Relaxed structures from a DFT study of these cases:
- an O vacancy with added 2 H near the interface of HfO2 on Si(001)
- an O vacancy near the interface of HfO2 on Si(001)

They can include metastable forms and reference structures, such as a clean host or a free molecule. Learned potentials proposed many of the starting structures, and made any amorphous part.

A periodic cell (H6Hf39O89Si104, charge +1, net moment 1 μB), relaxed in r2SCAN:
238
Lattice="10.8885 0 0 0 10.8885 0 -0.3885 -0.5417 31.6355" pbc="T T T"
O 1.268 9.294 0.158
O 1.149 4.099 0.282
Si 7.606 8.351 0.378
Si 0.128 10.453 0.395
Si 5.328 10.684 0.411
Si 2.381 3.043 0.526
Si 10.84 5.157 0.649
Si 7.406 3.146 0.723
Si 5.794 4.943 0.714
Si 2.35 8.178 0.668
Si 1.208 1.279 1.663
Si 9.289 9.447 1.681
Si 6.497 1.304 1.829
Si 9.262 3.991 1.908
Si 3.939 4.074 1.92
Si 6.657 6.761 1.887
Si 3.887 9.465 1.851
Si 1.109 6.709 1.966
Si 10.682 2.56 3.122
Si 7.967 10.828 3.096
Si 2.509 -0.03 3.158
Si 5.232 8.085 3.209
Si 10.583 8.112 3.185
Si 5.174 2.618 3.27
Si 2.545 5.399 3.267
Si 8.005 5.428 3.283
Si 9.309 1.263 4.52
Si 1.137 3.97 4.508
Si 1.11 9.48 4.501
Si 6.614 9.474 4.506
Si 3.827 1.269 4.605
Si 6.58 4.02 4.559
Si 3.866 6.765 4.609
Si 9.335 6.763 4.635
Si 5.236 -0.091 5.903
Si 10.646 -0.084 5.907
Si 2.465 2.641 5.929
Si 7.952 2.64 5.893
Si 10.702 5.349 5.911
Si 5.215 5.369 5.941
Si 2.464 8.121 5.908
Si 7.93 8.121 5.925
Si 9.31 4.004 7.249
Si 1.105 1.283 7.27
Si 6.581 1.281 7.266
Si 3.833 3.999 7.281
Si 1.144 6.721 7.284
Si 6.577 6.749 7.27
Si 3.854 9.452 7.256
Si 9.292 9.457 7.29
Si 2.488 -0.077 8.607
Si 5.201 2.632 8.635
Si 10.648 2.65 8.635
Si 7.948 5.376 8.602
Si 5.192 8.081 8.633
Si 10.644 8.074 8.642
Si 7.923 -0.08 8.658
Si 2.488 5.355 8.668
Si 6.566 4.037 9.941
Si 3.819 1.268 9.991
Si 9.287 1.303 9.988
Si 1.107 3.991 10.024
Si 3.868 6.705 10.007
Si 9.287 6.706 10.005
Si 1.147 9.44 9.959
Si 6.537 9.437 10.004
Si 10.683 -0.069 11.304
Si 7.913 2.7 11.309
Si 2.487 8.065 11.334
Si 5.157 -0.098 11.376
Si 2.474 2.62 11.391
Si 5.226 5.338 11.38
Si 10.641 5.359 11.406
Si 7.869 8.028 11.359
Si 6.494 1.39 12.613
Si 9.29 9.435 12.56
Si 3.861 3.972 12.73
Si 9.224 4.023 12.748
Si 1.183 6.701 12.724
Si 3.818 9.375 12.742
Si 1.11 1.254 12.753
Si 6.542 6.671 12.807
Si 7.917 -0.006 13.782
Si 10.615 8.087 13.951
Si 2.46 -0.162 14.108
Si 10.607 2.663 14.066
Si 2.569 5.337 14.133
Si 5.182 2.63 14.162
Si 7.882 5.315 14.24
Si 5.138 8.006 14.173
Si 6.607 9.559 15.113
Si 9.155 1.279 15.272
Si 1.091 4.004 15.409
Si 9.376 6.731 15.405
Si 1.062 9.349 15.41
Si 3.851 1.135 15.467
Si 6.471 3.978 15.677
Si 3.867 6.631 15.714
H 3.71 3.812 16.415
Si 8.091 8.389 16.435
Si 10.326 -0.269 16.531
Si 2.668 2.772 16.642
Si 5.497 -0.052 16.735
Si 0.26 5.817 16.694
Si 1.919 7.562 16.674
Si 7.626 2.26 16.787
O 9.169 9.518 17.173
O 6.558 1.087 17.301
Si 5.2 5.264 17.326
O 6.93 7.779 17.332
O 10.637 0.457 17.973
H 8.353 2.775 17.971
O 4.97 9.887 17.959
H 4.261 4.381 18.118
H 2.064 7.978 18.09
O 2.439 2.459 18.244
O -0.039 5.374 18.208
O 5.974 5.894 18.634
Hf 6.038 8.056 19.127
Hf 9.293 10.275 19.301
Hf 1.071 1.465 19.44
O 7.8 9.009 19.429
O 1.725 10.36 19.507
O 3.951 7.91 19.596
Hf 3.71 10.029 19.714
O 10.615 2.864 19.774
O 8.127 0.923 19.878
O 4.38 1.092 19.937
O 8.643 6.204 19.887
O 6.031 3.063 20.042
Hf 10.151 4.887 19.999
Hf 4.006 3.203 20.265
O 10.195 8.791 20.281
O 2.538 4.595 20.506
Hf 6.897 5.014 20.504
O 5.546 9.754 20.611
O 8.556 3.808 20.681
O 10.548 0.425 20.757
Hf 6.294 0.918 20.784
O 6.595 7.209 20.86
O 2.141 2.015 21.053
O 4.872 5.104 21.081
Hf 3.365 6.649 21.162
Hf 8.482 7.908 21.216
Hf 9.258 2.031 21.391
Hf 0.896 9.62 21.477
O 0.405 5.318 21.555
O 1.559 7.686 21.591
O 2.976 10.105 21.631
O 7.68 9.927 21.899
O 7.351 1.964 22.192
O 4.107 2.901 22.275
Hf 1.706 3.848 22.305
O 4.442 7.714 22.348
O 9.188 6.367 22.442
O 6.955 4.959 22.542
O 5.285 0.476 22.648
O -0.175 2.86 22.555
Hf 3.243 0.881 22.765
O 10.207 8.762 22.822
Hf 5.77 9.115 22.76
O 3.079 5.467 22.955
Hf 0.208 6.798 23.021
O 1.102 -0.218 23.266
Hf 5.064 4.564 23.259
O 7.495 8.009 23.303
O 9.276 0.81 23.393
O 2.083 2.286 23.681
Hf 8.667 9.801 23.746
Hf 7.891 6.044 24.047
Hf 0.252 1.515 24.098
Hf 6.819 1.521 24.107
O 0.905 5.07 24.075
O 6.035 3.283 24.441
O 1.67 7.76 24.36
O 6.729 10.39 24.441
O 3.332 -0.23 24.501
O 5.77 6.034 24.528
O 5.022 8.626 24.757
O 9.98 6.692 24.86
Hf 2.659 6.026 24.974
O 3.708 4.274 25.108
O 8.593 4.449 25.233
Hf 1.688 9.604 25.286
O 5.155 1.359 25.587
O 0.297 2.893 25.552
O 8.909 9.642 25.728
O 0.755 0.429 25.801
O 8.035 1.538 25.772
Hf 10.562 4.833 25.787
O 7.694 7.06 25.88
Hf 4.816 10.3 25.903
Hf 5.716 7.289 26.112
Hf 4.421 3.017 26.42
O 3.702 6.874 26.502
O 1.456 5.693 26.57
Hf 9.449 7.793 26.597
O 0.387 8.739 26.751
O 3.086 9.518 26.792
Hf 7.837 3.31 26.854
O 5.976 4.207 26.917
O 6.262 9.222 27.065
Hf 8.046 -0.119 27.331
O 2.547 2.716 27.349
Hf 0.514 1.851 27.371
O 9.813 3.405 27.369
O 9.938 6.015 27.53
O 4.531 0.343 27.944
O 9.853 0.523 27.878
O 7.123 1.712 28.024
Hf 2.389 6.703 28.146
O 6.152 6.748 28.119
O 8.932 8.923 28.234
O 1.466 0.248 28.563
O 3.72 5.305 28.674
Hf -0.037 9.746 28.703
O 4.766 2.965 28.78
O 7.863 4.335 28.755
Hf 3.151 9.961 28.82
Hf 5.9 4.907 28.893
Hf 10.136 4.646 29.03
O 1.669 8.496 29.025
O 0.573 3.002 29.099
O 6.959 -0.434 29.215
Hf 2.551 3.642 29.16
O 1.247 5.394 29.205
O 4.38 8.429 29.22
Hf 6.366 8.491 29.183
Hf 5.671 1.181 29.286
O 7.467 7.331 30.49
O 10.204 10.26 30.521
O 4.412 -0.051 30.632
O 2.782 2.431 30.745
O 5.343 4.854 30.802
H 7.24 2.268 30.88
O 9.767 5.122 30.921
H 2.614 6.956 31.151
O 6.06 8.993 31.576

A periodic cell (H6Hf39O89Si104, charge +1, net moment 1 μB), relaxed in r2SCAN:
238
Lattice="10.8885 0 0 0 10.8885 0 -0.3885 -0.5417 31.6355" pbc="T T T"
O 1.18 4.144 0.241
O 1.303 9.352 0.158
Si 7.613 8.366 0.373
Si 0.134 10.481 0.412
Si 5.324 10.683 0.441
Si 2.396 3.073 0.518
Si 10.861 5.184 0.645
Si 7.415 3.166 0.72
Si 5.805 4.966 0.72
Si 2.36 8.214 0.685
Si 1.223 1.314 1.666
Si 9.296 9.468 1.686
Si 6.51 1.322 1.828
Si 9.287 4.013 1.899
Si 3.951 4.1 1.919
Si 6.676 6.784 1.889
Si 3.898 9.482 1.886
Si 1.119 6.737 1.969
Si 7.987 -0.031 3.104
Si 10.707 2.597 3.13
Si 2.527 0.011 3.17
Si 5.263 8.112 3.224
Si 10.601 8.142 3.195
Si 5.193 2.647 3.271
Si 2.567 5.434 3.269
Si 8.036 5.456 3.278
Si 9.335 1.296 4.528
Si 1.167 4.006 4.522
Si 1.132 9.516 4.511
Si 6.641 9.505 4.524
Si 3.852 1.306 4.621
Si 6.61 4.053 4.558
Si 3.893 6.797 4.617
Si 9.36 6.79 4.646
Si 5.267 -0.051 5.914
Si 10.676 -0.044 5.914
Si 2.499 2.684 5.944
Si 7.985 2.68 5.895
Si 5.254 5.41 5.938
Si 10.736 5.389 5.922
Si 2.497 8.162 5.91
Si 7.963 8.153 5.936
Si 1.138 1.321 7.286
Si 6.619 1.324 7.278
Si 9.347 4.041 7.263
Si 3.882 4.051 7.288
Si 1.183 6.766 7.296
Si 6.611 6.785 7.29
Si 3.886 9.492 7.27
Si 9.327 9.493 7.3
Si 2.526 -0.032 8.617
Si 5.251 2.69 8.635
Si 10.685 2.69 8.648
Si 7.992 5.416 8.613
Si 5.232 8.13 8.643
Si 10.686 8.122 8.646
Si 7.967 -0.037 8.66
Si 2.542 5.409 8.665
Si 3.864 1.334 9.985
Si 9.331 1.333 10.011
Si 1.169 4.038 10.017
Si 6.633 4.065 9.97
Si 3.91 6.761 10.027
Si 9.334 6.753 10.012
Si 1.178 9.491 9.981
Si 6.578 9.494 10.016
Si 10.728 -0.019 11.341
Si 7.976 2.72 11.344
Si 2.528 8.132 11.344
Si 5.212 0.003 11.356
Si 2.515 2.664 11.388
Si 5.288 5.388 11.368
Si 10.716 5.405 11.376
Si 7.928 8.091 11.35
Si 9.325 9.49 12.604
Si 6.55 1.425 12.685
Si 3.923 4.012 12.711
Si 9.364 4.032 12.733
Si 1.219 6.752 12.725
Si 3.838 9.528 12.705
Si 1.159 1.317 12.796
Si 6.61 6.729 12.788
Si 7.974 0.035 13.866
Si 5.181 8.147 14.029
Si 10.671 8.141 13.964
Si 8.011 5.342 14.134
Si 2.629 5.382 14.069
Si 2.497 -0.065 14.167
Si 5.227 2.714 14.188
Si 10.71 2.711 14.159
Si 6.635 9.568 15.182
Si 9.22 1.309 15.373
Si 9.467 6.712 15.392
Si 1.274 4.077 15.49
Si 3.884 6.818 15.487
Si 1.064 9.424 15.455
Si 3.915 1.241 15.564
Si 6.637 4.061 15.59
Si 8.076 8.253 16.402
Si 5.792 6.029 16.613
Si 1.979 7.621 16.631
Si 10.247 10.535 16.631
Si 0.357 5.856 16.722
Si 5.527 -0.021 16.78
Si 7.64 2.305 16.816
Si 2.377 2.468 16.845
H 1.233 1.47 17.045
O 6.845 7.326 17.234
O 9.095 9.388 17.198
O 6.562 1.142 17.358
H 8.314 2.856 18.02
H 2.26 8.031 18.027
O 5.036 9.863 18.018
O 10.498 0.269 18.145
O 0.016 5.401 18.238
O 5.386 5.833 18.319
H 4.444 5.643 18.427
O 2.661 2.656 18.481
Hf 5.932 8.04 19.104
O 7.748 8.796 19.244
Hf 1.057 1.401 19.347
Hf 9.191 10.169 19.478
O 1.773 10.342 19.503
O 10.609 2.788 19.723
O 3.914 7.888 19.659
O 8.564 5.998 19.813
Hf 3.709 10 19.77
O 8.074 0.934 19.862
O 4.339 1.034 19.98
O 5.973 2.989 20.041
Hf 10.159 4.787 19.958
Hf 3.903 3.15 20.273
O 10.214 8.625 20.306
O 2.495 4.611 20.528
Hf 6.904 4.844 20.588
O 6.512 6.985 20.642
O 5.635 9.689 20.675
O 10.599 0.371 20.772
Hf 6.256 0.973 20.759
O 8.578 3.704 20.766
O 4.844 5.021 21.045
O 2.095 1.982 21.053
Hf 8.381 7.773 21.096
Hf 3.319 6.583 21.189
Hf 9.266 1.92 21.415
Hf 0.883 9.568 21.496
O 8.271 9.849 21.549
O 0.329 5.271 21.56
O 1.572 7.622 21.604
O 3.007 10.009 21.679
O 7.336 1.892 22.215
O 4.032 2.883 22.293
Hf 1.656 3.815 22.321
O 9.143 6.41 22.434
O 4.452 7.592 22.397
O 5.215 0.477 22.635
O -0.19 2.822 22.554
O 6.925 4.891 22.574
Hf 3.174 0.875 22.771
Hf 5.556 9.126 22.851
O 3.038 5.427 22.973
Hf 0.198 6.775 23.015
O 7.352 8.057 23.045
O 10.393 8.763 22.976
O 1.149 -0.162 23.232
Hf 4.996 4.536 23.285
O 9.291 0.784 23.385
Hf 8.696 9.757 23.608
O 2.061 2.297 23.724
Hf 7.863 6.058 24.043
Hf 0.232 1.51 24.122
Hf 6.792 1.471 24.131
O 0.869 5.052 24.087
O 6.808 10.34 24.203
O 5.9 3.205 24.447
O 1.688 7.733 24.366
O 3.31 -0.239 24.53
O 5.762 6.022 24.532
O 9.944 6.674 24.842
O 4.976 8.66 24.811
Hf 2.614 6.005 25.006
O 3.693 4.279 25.13
O 8.527 4.471 25.233
Hf 1.633 9.587 25.279
O 0.255 2.897 25.562
O 5.204 1.272 25.678
O 8.906 9.663 25.651
O 0.733 0.425 25.808
O 8.019 1.533 25.759
Hf 10.52 4.843 25.799
O 7.662 7.18 25.761
Hf 4.672 10.282 26.04
Hf 5.694 7.282 26.125
Hf 4.442 2.998 26.409
O 3.677 6.886 26.502
O 1.416 5.701 26.593
Hf 9.433 7.834 26.557
O 0.359 8.735 26.738
Hf 7.822 3.306 26.891
O 5.972 4.218 26.899
O 2.968 9.535 26.851
O 6.228 9.244 27.048
Hf 8.024 -0.121 27.29
O 2.548 2.709 27.338
Hf 0.499 1.859 27.381
O 9.795 3.432 27.375
O 9.877 6.042 27.515
O 9.818 0.542 27.867
O 4.456 0.329 28.019
O 7.084 1.701 28.009
O 6.169 6.761 28.1
Hf 2.392 6.74 28.172
O 8.894 8.948 28.192
O 1.42 0.264 28.589
O 3.715 5.321 28.676
Hf -0.085 9.764 28.718
O 4.768 2.969 28.753
O 7.836 4.33 28.759
Hf 5.881 4.914 28.897
Hf 3.088 9.976 28.938
Hf 10.139 4.687 29.035
O 1.608 8.51 29.049
O 0.567 3.03 29.083
Hf 2.545 3.653 29.148
O 6.923 -0.432 29.205
O 1.239 5.424 29.201
O 4.315 8.394 29.165
Hf 6.323 8.502 29.203
Hf 5.656 1.184 29.317
O 7.459 7.357 30.47
O 10.181 10.259 30.529
O 4.371 -0.082 30.645
O 2.792 2.442 30.722
O 5.352 4.869 30.796
H 7.212 2.286 30.862
O 9.775 5.153 30.914
H 2.627 7.004 31.159
O 6.039 8.991 31.546

A periodic cell (H6Hf39O89Si104), relaxed in r2SCAN:
238
Lattice="10.8885 0 0 0 10.8885 0 -0.3885 -0.5417 31.6355" pbc="T T T"
O 1.244 9.274 0.152
O 1.15 4.088 0.266
Si 7.598 8.333 0.368
Si 0.123 10.451 0.399
Si 5.317 10.668 0.411
Si 2.386 3.036 0.517
Si 7.397 3.135 0.724
Si 5.786 4.934 0.725
Si 10.85 5.15 0.654
Si 2.336 8.17 0.669
Si 1.211 1.269 1.661
Si 9.277 9.435 1.669
Si 6.49 1.285 1.82
Si 9.263 3.979 1.897
Si 3.931 4.06 1.921
Si 6.654 6.751 1.888
Si 3.876 9.453 1.851
Si 1.109 6.695 1.972
Si 10.676 2.545 3.114
Si 7.955 10.806 3.089
Si 2.501 -0.043 3.158
Si 5.221 8.068 3.204
Si 10.57 8.095 3.176
Si 5.163 2.595 3.261
Si 2.536 5.38 3.269
Si 8.001 5.41 3.276
Si 9.299 1.242 4.508
Si 1.128 3.951 4.508
Si 6.57 3.998 4.546
Si 1.097 9.461 4.492
Si 6.602 9.454 4.504
Si 3.819 1.252 4.607
Si 3.856 6.745 4.604
Si 9.327 6.744 4.632
Si 2.454 2.621 5.924
Si 7.938 2.615 5.874
Si 5.199 5.339 5.922
Si 10.69 5.328 5.903
Si 2.448 8.098 5.891
Si 7.915 8.095 5.918
Si 5.223 10.775 5.897
Si 10.629 10.78 5.891
Si 9.293 3.976 7.234
Si 3.835 9.425 7.243
Si 1.088 1.255 7.256
Si 6.572 1.258 7.258
Si 3.824 3.979 7.282
Si 1.132 6.701 7.276
Si 6.555 6.714 7.255
Si 9.278 9.432 7.283
Si 2.464 -0.109 8.581
Si 7.91 -0.106 8.643
Si 5.19 2.602 8.621
Si 10.625 2.615 8.61
Si 7.922 5.338 8.575
Si 5.168 8.044 8.606
Si 10.629 8.048 8.626
Si 2.471 5.335 8.654
Si 6.567 3.992 9.941
Si 3.8 1.228 9.963
Si 9.278 1.267 9.986
Si 1.082 3.958 9.993
Si 3.844 6.689 10.004
Si 9.254 6.674 9.97
Si 1.124 9.421 9.954
Si 6.516 9.397 9.972
Si 5.128 -0.153 11.327
Si 10.664 -0.1 11.311
Si 2.441 2.573 11.334
Si 7.909 2.647 11.315
Si 5.214 5.309 11.339
Si 10.589 5.312 11.345
Si 7.858 8.005 11.319
Si 2.46 8.057 11.328
Si 6.489 1.28 12.58
Si 3.833 3.923 12.649
Si 1.09 6.682 12.647
Si 9.258 9.401 12.568
Si 1.1 1.232 12.753
Si 9.235 3.974 12.756
Si 6.536 6.649 12.762
Si 3.791 9.377 12.752
Si 7.886 -0.081 13.821
Si 10.572 8.046 13.948
Si 5.153 2.545 14.036
Si 2.475 5.299 13.952
Si 2.452 -0.14 14.144
Si 10.639 2.638 14.1
Si 5.134 7.981 14.114
Si 7.87 5.291 14.185
Si 6.59 9.469 15.199
Si 9.153 1.238 15.274
Si 1.196 3.981 15.412
Si 9.342 6.678 15.428
Si 1.029 9.329 15.392
Si 3.835 1.212 15.51
Si 6.414 3.902 15.5
Si 3.764 6.558 15.475
Si 8.037 8.259 16.537
Si 10.268 10.539 16.547
Si 0.284 5.774 16.633
Si 1.923 7.518 16.583
Si 5.485 -0.017 16.712
Si 7.597 2.277 16.717
Si 4.493 4.632 16.692
Si 2.712 2.811 16.84
H 1.447 1.753 17.188
O 9.123 9.434 17.236
O 6.568 1.099 17.292
O 6.965 7.584 17.557
H 8.292 2.873 17.888
O 10.602 0.374 17.996
H 2.193 7.884 17.998
O 5.007 9.959 18.012
O 0.053 5.36 18.181
O 4.809 4.996 18.377
O 2.864 2.738 18.531
H 4.315 5.797 18.614
Hf 1.211 1.535 19.237
Hf 6.049 8.274 19.188
Hf 9.366 10.321 19.351
O 1.809 10.448 19.456
O 4.007 7.917 19.597
O 7.82 9.106 19.574
O -0.178 2.833 19.709
Hf 3.752 10.128 19.751
O 8.205 0.97 19.929
O 8.783 6.141 19.898
Hf 10.317 4.832 19.969
O 4.457 1.121 20.092
O 6.139 3.068 20.124
Hf 4.088 3.307 20.207
O 10.233 8.768 20.301
O 2.635 4.726 20.544
Hf 7.023 4.906 20.646
O 6.655 7.024 20.579
O 5.579 9.778 20.684
O -0.255 0.42 20.753
O 8.722 3.8 20.75
Hf 6.4 0.952 20.896
O 2.175 2.08 21.028
O 4.981 5.141 21.134
Hf 8.55 7.783 21.103
Hf 3.431 6.709 21.216
Hf 9.371 2.011 21.436
Hf 0.934 9.679 21.501
O 0.473 5.34 21.569
O 1.625 7.732 21.614
O 3.005 10.132 21.649
O 7.575 10.242 22.044
O 7.456 2.061 22.273
O 4.087 3.008 22.292
Hf 1.813 3.873 22.306
O 4.6 7.751 22.337
O 9.247 6.395 22.469
O -0.067 2.886 22.556
O 7.047 4.943 22.613
O 5.315 0.602 22.73
Hf 3.279 0.979 22.715
O 10.265 8.814 22.837
Hf 5.766 9.25 22.867
O 3.14 5.553 22.998
Hf 0.278 6.833 23.022
O 7.503 8.068 23.126
O 1.163 -0.171 23.285
Hf 5.089 4.614 23.295
O 9.401 0.822 23.394
O 2.158 2.328 23.724
Hf 8.702 9.842 23.703
Hf 0.323 1.568 24.127
Hf 6.836 1.564 24.145
O 0.955 5.122 24.1
Hf 7.955 6.121 24.076
O 1.719 7.811 24.367
O 3.407 -0.191 24.48
O 6.026 3.312 24.48
O 5.854 6.078 24.546
O 6.733 10.432 24.56
O 5.037 8.649 24.795
O 10.03 6.746 24.862
Hf 2.686 6.086 25.015
O 3.752 4.349 25.131
O 8.621 4.533 25.272
Hf 1.748 9.672 25.268
O 0.334 2.957 25.568
O 5.196 1.407 25.665
O 8.96 9.721 25.698
O 0.841 0.5 25.826
O 8.094 1.608 25.772
Hf -0.281 4.899 25.809
O 7.743 7.218 25.821
Hf 4.845 10.35 25.939
Hf 5.759 7.326 26.137
Hf 4.472 3.082 26.441
O 3.745 6.927 26.529
O 1.49 5.764 26.612
Hf 9.52 7.874 26.586
O 0.427 8.821 26.736
O 3.104 9.577 26.804
Hf 7.887 3.355 26.884
O 6.035 4.263 26.939
O 6.272 9.242 27.103
Hf 8.084 -0.084 27.315
Hf 0.557 1.913 27.386
O 2.592 2.773 27.365
O 9.864 3.477 27.385
O 9.96 6.09 27.541
O 9.883 0.59 27.871
O 4.566 0.36 27.979
O 7.159 1.736 28.028
O 6.211 6.777 28.123
Hf 2.477 6.775 28.197
O 8.979 8.994 28.212
O 1.498 0.31 28.584
O 3.782 5.336 28.68
Hf -0.01 9.81 28.708
O 4.821 2.994 28.785
O 7.909 4.362 28.785
Hf 3.163 10.012 28.842
Hf 5.956 4.94 28.925
Hf 10.199 4.719 29.043
O 1.67 8.556 29.037
O 0.621 3.066 29.107
O 6.985 -0.418 29.229
Hf 2.601 3.688 29.179
O 1.309 5.455 29.232
O 4.329 8.385 29.169
Hf 6.332 8.52 29.2
Hf 5.721 1.205 29.307
O 7.45 7.327 30.47
O 10.219 10.291 30.524
O 4.412 -0.077 30.615
O 2.806 2.44 30.74
O 5.343 4.859 30.813
H 7.223 2.269 30.872
O 9.795 5.155 30.928
H 2.606 6.958 31.148
O 6.037 8.969 31.55

A periodic cell (H6Hf39O89Si104), relaxed in r2SCAN:
238
Lattice="10.8885 0 0 0 10.8885 0 -0.3885 -0.5417 31.6355" pbc="T T T"
O 1.32 9.334 0.158
O 1.188 4.135 0.273
Si 7.635 8.372 0.381
Si 0.157 10.471 0.4
Si 5.356 10.701 0.425
Si 2.405 3.064 0.537
Si 7.441 3.168 0.73
Si 5.825 4.964 0.721
Si 10.868 5.179 0.651
Si 2.387 8.207 0.682
Si 1.234 1.304 1.673
Si 9.322 9.468 1.69
Si 6.532 1.326 1.837
Si 9.299 4.014 1.918
Si 3.971 4.096 1.925
Si 6.692 6.784 1.892
Si 3.923 9.489 1.872
Si 1.138 6.736 1.968
Si 8.008 -0.03 3.106
Si 10.722 2.591 3.138
Si 2.547 0.003 3.17
Si 5.277 8.114 3.222
Si 10.623 8.141 3.196
Si 5.213 2.647 3.278
Si 2.583 5.431 3.27
Si 8.047 5.459 3.289
Si 9.35 1.293 4.535
Si 1.184 4.003 4.524
Si 1.152 9.512 4.515
Si 6.659 9.505 4.521
Si 3.869 1.303 4.621
Si 6.623 4.053 4.569
Si 3.908 6.795 4.619
Si 9.377 6.793 4.649
Si 5.284 -0.054 5.914
Si 10.694 -0.048 5.918
Si 2.516 2.68 5.945
Si 7.999 2.678 5.901
Si 5.264 5.406 5.947
Si 10.752 5.387 5.923
Si 2.513 8.158 5.916
Si 7.98 8.156 5.938
Si 1.154 1.319 7.288
Si 6.633 1.32 7.282
Si 3.891 4.042 7.301
Si 9.361 4.041 7.263
Si 1.196 6.762 7.3
Si 6.627 6.786 7.287
Si 3.903 9.49 7.27
Si 9.344 9.493 7.306
Si 2.543 -0.035 8.617
Si 5.263 2.676 8.646
Si 10.701 2.69 8.646
Si 8.007 5.418 8.61
Si 5.247 8.125 8.641
Si 7.982 -0.038 8.666
Si 2.549 5.403 8.676
Si 10.702 8.118 8.652
Si 3.877 1.315 10.002
Si 9.347 1.339 10.01
Si 1.17 4.034 10.031
Si 6.643 4.073 9.963
Si 9.348 6.749 10.018
Si 3.925 6.758 10.028
Si 1.201 9.487 9.981
Si 6.594 9.484 10.016
Si 10.747 -0.019 11.33
Si 7.989 2.737 11.334
Si 5.219 -0.039 11.374
Si 2.531 2.665 11.391
Si 5.298 5.387 11.374
Si 10.714 5.403 11.401
Si 2.546 8.124 11.352
Si 7.938 8.082 11.356
Si 6.563 1.424 12.641
Si 9.346 9.487 12.586
Si 3.927 4.021 12.721
Si 1.235 6.754 12.736
Si 1.179 1.311 12.788
Si 9.336 4.052 12.765
Si 6.616 6.723 12.801
Si 3.87 9.462 12.755
Si 7.984 0.045 13.811
Si 10.681 8.141 13.961
Si -0.164 2.727 14.136
Si 2.653 5.397 14.107
Si 5.211 8.088 14.125
Si 2.532 -0.074 14.159
Si 5.245 2.697 14.154
Si 7.989 5.362 14.197
Si 6.677 9.59 15.144
Si 9.233 1.32 15.308
Si 9.458 6.758 15.411
Si 1.106 9.413 15.437
Si 3.95 1.246 15.537
Si 1.27 4.084 15.485
Si 6.586 4.032 15.612
Si 3.933 6.734 15.632
Si 8.102 8.339 16.432
Si 10.312 10.598 16.578
Si 0.334 5.861 16.717
Si 1.986 7.612 16.655
Si 5.551 -0.029 16.753
H 1.264 1.429 16.805
Si 7.67 2.296 16.789
Si 2.378 2.445 16.798
Si 5.198 5.281 17.108
O 9.16 9.476 17.202
O 6.616 1.114 17.321
O 6.956 7.658 17.322
H 4.149 4.259 17.48
H 8.37 2.833 17.981
O 5.006 9.891 17.976
O 10.532 0.398 18.063
H 2.166 8.031 18.064
O -0.012 5.421 18.231
O 2.583 2.558 18.45
O 5.779 5.791 18.571
Hf 5.985 7.989 19.057
Hf 9.223 10.231 19.328
Hf 1.039 1.432 19.411
O 7.725 8.961 19.415
O 1.706 10.345 19.497
O 3.914 7.882 19.591
Hf 3.689 9.991 19.715
O 10.595 2.844 19.754
O 8.084 0.901 19.892
O 8.585 6.152 19.858
O 4.336 1.045 19.986
O 5.962 3.022 20.012
Hf 10.12 4.863 19.974
Hf 3.932 3.161 20.237
O 10.128 8.751 20.317
O 2.493 4.584 20.521
Hf 6.833 4.955 20.457
O 5.503 9.717 20.637
O 8.514 3.77 20.651
O 10.524 0.403 20.768
Hf 6.251 0.885 20.792
O 6.527 7.129 20.781
O 2.075 1.976 21.068
O 4.825 5.061 21.076
Hf 3.336 6.618 21.153
Hf 8.393 7.851 21.186
Hf 9.221 2.009 21.377
Hf 0.857 9.6 21.479
O 0.347 5.286 21.552
O 1.524 7.657 21.583
O 2.937 10.069 21.632
O 7.645 9.901 21.887
O 7.316 1.945 22.189
O 4.047 2.873 22.267
Hf 1.662 3.821 22.302
O 4.419 7.677 22.346
O 9.149 6.356 22.43
O 6.915 4.934 22.509
O -0.222 2.836 22.559
O 5.249 0.462 22.66
Hf 3.198 0.866 22.748
Hf 5.712 9.106 22.763
O 10.201 8.749 22.86
O 3.046 5.444 22.953
Hf 0.173 6.779 23.008
Hf 5.025 4.533 23.236
O 1.079 -0.235 23.266
O 7.432 7.972 23.261
O 9.234 0.775 23.392
O 2.041 2.261 23.688
Hf 8.632 9.765 23.727
Hf 7.849 6.013 24.027
Hf 0.212 1.489 24.095
Hf 6.792 1.494 24.102
O 0.873 5.05 24.069
O 5.995 3.253 24.423
O 1.648 7.739 24.355
O 6.693 10.361 24.44
O 3.308 -0.247 24.498
O 5.739 6.001 24.52
O 9.948 6.666 24.849
O 4.981 8.598 24.763
Hf 2.63 6.004 24.963
O 3.675 4.248 25.103
O 8.56 4.427 25.222
Hf 1.665 9.585 25.275
O 0.262 2.871 25.547
O 5.14 1.337 25.6
O 8.88 9.623 25.716
O 0.73 0.409 25.8
O 8.012 1.521 25.767
Hf 10.53 4.814 25.778
O 7.665 7.048 25.853
Hf 4.791 10.279 25.903
Hf 5.689 7.262 26.106
Hf 4.399 3 26.413
O 3.675 6.843 26.5
O 1.424 5.67 26.56
Hf 9.422 7.778 26.582
O 0.361 8.717 26.742
O 3.061 9.497 26.794
Hf 7.812 3.293 26.853
O 5.954 4.195 26.905
O 6.241 9.204 27.058
Hf 8.023 -0.131 27.317
O 2.523 2.699 27.348
Hf 0.492 1.834 27.367
O 9.788 3.389 27.365
O 9.906 5.999 27.521
O 4.507 0.327 27.948
O 9.831 0.505 27.872
O 7.104 1.702 28.019
Hf 2.354 6.68 28.134
O 6.133 6.736 28.119
O 8.909 8.906 28.225
O 1.446 0.229 28.557
O 3.692 5.294 28.684
Hf -0.059 9.729 28.697
O 4.747 2.955 28.773
O 7.84 4.325 28.751
Hf 3.134 9.94 28.819
Hf 5.873 4.894 28.888
Hf 10.107 4.632 29.028
O 1.651 8.473 29.013
O 0.547 2.983 29.098
O 6.947 -0.441 29.201
Hf 2.523 3.626 29.16
O 1.217 5.376 29.194
O 4.382 8.436 29.238
Hf 6.367 8.483 29.184
Hf 5.649 1.17 29.285
O 7.489 7.35 30.491
O 10.212 10.247 30.521
O 4.425 -0.041 30.645
O 2.786 2.427 30.743
O 5.363 4.862 30.803
H 7.26 2.29 30.884
O 9.775 5.122 30.92
H 2.652 6.986 31.163
O 6.084 9.01 31.577
